Relaxed crystal structures

BiB5O9 (P1), relaxed in r2SCAN:
{"group": "P1", "cell": {"a": 6.52, "b": 6.528, "c": 6.564, "alpha": 63.26, "beta": 95, "gamma": 118.52}, "sites": [["Bi", "1a", 0.345, 0.637, 0.982], ["B", "1a", 0.2536, 0.1121, 0.0641], ["B", "1a", 0.6772, 0.3119, 0.0597], ["B", "1a", 0.4232, 0.9769, 0.4188], ["B", "1a", 0.8527, 0.0741, 0.997], ["B", "1a", 0.9624, 0.7865, 0.9563], ["O", "1a", 0.0768, 0.2076, 0.0329], ["O", "1a", 0.1947, 0.9617, 0.932], ["O", "1a", 0.7901, 0.8464, 0.9778], ["O", "1a", 0.4781, 0.3567, 0.9727], ["O", "1a", 0.6796, 0.1311, 0.9819], ["O", "1a", 0.9078, 0.5565, 0.9638], ["O", "1a", 0.2333, 0.9388, 0.3035], ["O", "1a", 0.6431, 0.1872, 0.3095], ["O", "1a", 0.3916, 0.7887, 0.6401]]}

LiBO2 (P21/c), no spin, relaxed in r2SCAN:
{"group": "P2_1/c", "cell": {"a": 5.817, "b": 4.354, "c": 6.413, "beta": 114.83}, "sites": [["Li", "4e", 0.4347, 0.2123, 0.3455], ["B", "4e", 0.1249, 0.6757, 0.273], ["O", "4e", 0.0851, 0.356, 0.259], ["O", "4e", 0.3561, 0.7761, 0.3182]]}

Bi2B3O6(PO4) (P1), relaxed in r2SCAN:
{"group": "P1", "cell": {"a": 4.387, "b": 4.41, "c": 10.379, "alpha": 82.84, "beta": 93.1, "gamma": 89.44}, "sites": [["Bi", "1a", 0.564, 0.002, 0.281], ["Bi", "1a", 1.0007, 0.5494, 0.7382], ["B", "1a", 0.0576, -0.0476, 0.0082], ["B", "1a", 0.9057, 0.4157, 0.1201], ["B", "1a", 0.545, 0.1411, 0.893], ["P", "1a", 0.1391, 1.0797, 0.5113], ["O", "1a", 0.9768, 0.1015, 0.1223], ["O", "1a", 0.8622, 0.0874, 0.8933], ["O", "1a", 1.0158, 0.623, 0.0285], ["O", "1a", 0.3815, -0.0035, 0.988], ["O", "1a", 0.7186, 0.4662, 0.2157], ["O", "1a", 0.4398, 0.3502, 0.7933], ["O", "1a", 0.356, 0.2713, 0.4253], ["O", "1a", 0.9325, 0.9013, 0.421], ["O", "1a", 0.9332, 0.2706, 0.5871], ["O", "1a", 0.3107, 0.8366, 0.6086]]}

Bi2B3O6(PO4) (C2), relaxed in r2SCAN:
{"group": "C2", "cell": {"a": 7.305, "b": 5.088, "c": 10.421, "beta": 95.02}, "sites": [["Bi", "4c", 0.1617, 0.31, 0.297], ["B", "2a", 0, 0.0106, 0], ["B", "4c", 0.808, 0.3572, 0.1174], ["P", "2b", 0, 0.8489, 0.5], ["O", "4c", 0.9585, 0.1866, 0.1094], ["O", "4c", 0.6582, 0.3434, 0.0327], ["O", "4c", 0.8293, 0.5091, 0.2259], ["O", "4c", 0.9871, 0.0175, 0.3753], ["O", "4c", 0.8279, 0.6782, 0.4854]]}

SiO2 (P3221), no spin, relaxed in r2SCAN:
{"group": "P3_221", "cell": {"a": 4.921, "c": 5.415}, "sites": [["Si", "3a", 0.4689, 0, "2/3"], ["O", "6c", 0.4132, 0.2692, 0.7845]]}
